Relaxed surfaces of CuPb3SiSe4Br3 (P63)

Miller indices refer to the conventional cell with roughly a = 11.1 Å, c = 6.2 Å. A slab's termination, or an adsorbate's site, needn't be the most stable one. Unless it was free, the lattice is the bulk crystal's, which may come from another functional.

A (10-10) slab (12 Br, 4 Cu, 12 Pb, 16 Se and 4 Si atoms), relaxed in r2SCAN:
48
Lattice="6.2551 0 0 0 11.1639 0 0 0 33.7564" pbc="T T F"
Br 4.194 8.779 7.536
Se 5.102 5.188 8.333
Cu 4.844 10.793 8.43
Br 4.06 1.796 8.678
Pb 0.431 7.619 8.725
Br 0.865 10.683 9.44
Pb 0.481 3.069 9.565
Si 4.331 5.564 10.432
Se 2.079 5.554 10.5
Pb 3.591 10.643 11.029
Se 5.147 7.592 11.15
Se 5.205 3.939 11.806
Se 2.001 1.621 12.294
Se 1.997 9.141 12.955
Pb 0.616 6.096 13.075
Se 5.168 11.147 13.658
Si 1.173 11.153 13.671
Pb 3.68 2.51 14.538
Br 3.878 6.039 14.511
Br 0.757 3.809 15.308
Pb 3.675 9.121 15.419
Se 2.016 0.36 15.764
Br 0.752 7.823 16.131
Cu 3.92 5.593 16.849
Cu 0.792 5.571 16.908
Br 3.879 3.341 17.625
Se 5.144 10.804 17.993
Pb 0.548 2.043 18.337
Br 3.884 7.355 18.448
Br 0.75 5.125 19.245
Pb 0.552 8.653 19.218
Se 2.041 0.017 20.098
Si 4.301 0.011 20.086
Pb 3.744 5.068 20.682
Se 5.125 2.022 20.801
Se 5.129 9.543 21.463
Se 2.078 7.225 21.95
Se 2.019 3.572 22.606
Pb 0.464 0.52 22.728
Si 1.204 5.6 23.324
Se 5.206 5.61 23.256
Pb 3.609 8.095 24.191
Br 3.993 0.481 24.316
Pb 3.558 3.544 25.032
Br 0.933 9.368 25.079
Cu 1.717 0.371 25.326
Se 1.974 5.976 25.423
Br 1.066 2.385 26.22

A (10-10) slab (12 Br, 4 Cu, 12 Pb, 16 Se and 4 Si atoms), relaxed in r2SCAN with the first 26 atoms held:
48
Lattice="6.2551 0 0 0 11.1639 0 0 0 33.4119" pbc="T T F"
Pb 3.735 5.096 11.796
Se 5.208 1.998 11.952
Se 5.208 9.522 12.568
Se 2.08 7.224 13.073
Se 2.08 3.584 13.69
Pb 0.608 0.486 13.846
Si 1.251 5.582 14.432
Se 5.243 5.582 14.432
Br 3.944 0.452 15.319
Pb 3.735 8.108 15.33
Br 0.816 9.367 16.096
Pb 3.735 3.542 16.171
Se 2.08 5.938 16.534
Br 0.816 2.248 16.878
Cu 0.865 0 17.655
Cu 3.992 0 17.655
Br 3.944 8.915 18.432
Se 5.208 5.226 18.776
Pb 0.608 7.622 19.139
Br 3.944 1.797 19.214
Pb 0.608 3.056 19.98
Br 0.816 10.712 19.991
Se 2.116 5.582 20.878
Si 4.379 5.582 20.878
Pb 3.735 10.678 21.464
Se 5.208 7.58 21.62
Br 0.587 7.693 6.995
Br 4.262 3.295 8.189
Cu 0.616 6.136 8.573
Cu 4.329 5.481 8.705
Se 5.056 10.818 9.078
Pb 0.49 1.952 9.5
Br 3.837 7.504 9.587
Pb 0.498 8.716 10.141
Br 0.838 4.947 10.477
Si 4.349 11.15 11.222
Se 2.092 11.142 11.256
Se 5.172 3.92 22.249
Se 2.164 1.671 22.76
Se 2.055 9.161 23.437
Pb 0.441 5.948 23.644
Se 5.309 0.252 23.976
Si 1.304 0.049 24.134
Pb 3.464 2.824 25.061
Br 4.08 6.141 25.095
Pb 3.97 9.384 25.521
Br 0.861 3.788 25.773
Se 2.096 0.323 26.241

A (11-21) slab (18 Br, 6 Cu, 18 Pb, 24 Se and 6 Si atoms), relaxed in r2SCAN with the first 29 atoms held:
72
Lattice="12.7968 0 0 -1.8121 12.6679 0 0 0 28.5049" pbc="T T F"
Br 6.908 5.587 11.974
Se 1.044 7.256 12.067
Pb 10.858 1.313 12.379
Br 10.004 7.972 12.379
Cu 8.067 9.303 12.748
Pb 4.851 11.409 12.939
Si 0.328 5.298 13.005
Se 1.952 10.956 12.965
Pb 3.746 6.585 13.137
Br -1.658 11.66 13.12
Se 5.621 1.563 13.581
Se 2.166 4.209 13.823
Pb 2.679 0.825 14.099
Pb -0.237 8.67 14.296
Se 8.875 3.241 14.414
Br 6.475 8.653 14.393
Se 11.787 5.829 14.782
Cu 9.595 11.066 14.83
Pb 8.365 6.097 14.857
Si 6.727 2.838 15.088
Br 7.61 12.341 15.135
Se 5.699 4.861 15.374
Br -0.278 2.058 15.54
Se 2.28 7.548 15.663
Br 9.965 9.113 16.139
Se 4.101 10.783 16.231
Pb 1.118 4.839 16.544
Br 0.265 11.498 16.543
Cu 0.139 0.161 16.913
Br 4.818 8.094 7.348
Se 7.323 12.627 7.324
Se 10.757 3.324 7.751
Br 6.693 4.465 8.206
Si 10.007 1.388 8.729
Cu 5.126 6.267 8.778
Pb 6.062 10.351 8.761
Br 8.31 8.315 9.032
Pb 0.479 3.151 9.282
Se 0.634 10.583 9.459
Se 12.002 0.637 9.734
Pb 9.109 4.831 9.694
Br 3.539 5.131 10.228
Se 3.894 12.347 10.194
Pb 10.77 10.398 10.361
Se 8.705 2.092 10.543
Cu 6.685 7.571 10.597
Pb 5.38 2.59 10.76
Si 1.736 11.899 10.872
Se 2.66 1.345 11.195
Br 4.688 8.807 11.166
Br 7.661 11.245 11.446
Se 11.846 4.076 11.566
Pb 9.721 2.296 17.021
Se 6.811 1.848 17.138
Pb 6.808 9.823 17.145
Si 3.407 8.801 17.219
Br 3.16 2.565 17.445
Se 8.738 5.22 17.721
Se 5.225 7.682 18.021
Pb 5.942 4.542 18.147
Br 9.386 12.208 18.437
Pb 2.438 11.948 18.474
Se -0.899 6.844 18.666
Cu 1.558 1.543 18.871
Pb 11.118 9.792 18.87
Se 2.098 9.264 19.003
Br -0.343 3.015 19.256
Si 9.727 6.505 19.379
Se 8.721 8.497 19.68
Br 0.06 12.416 20.342
Pb -0.325 5.313 20.953
Se 9.767 5.287 21.271
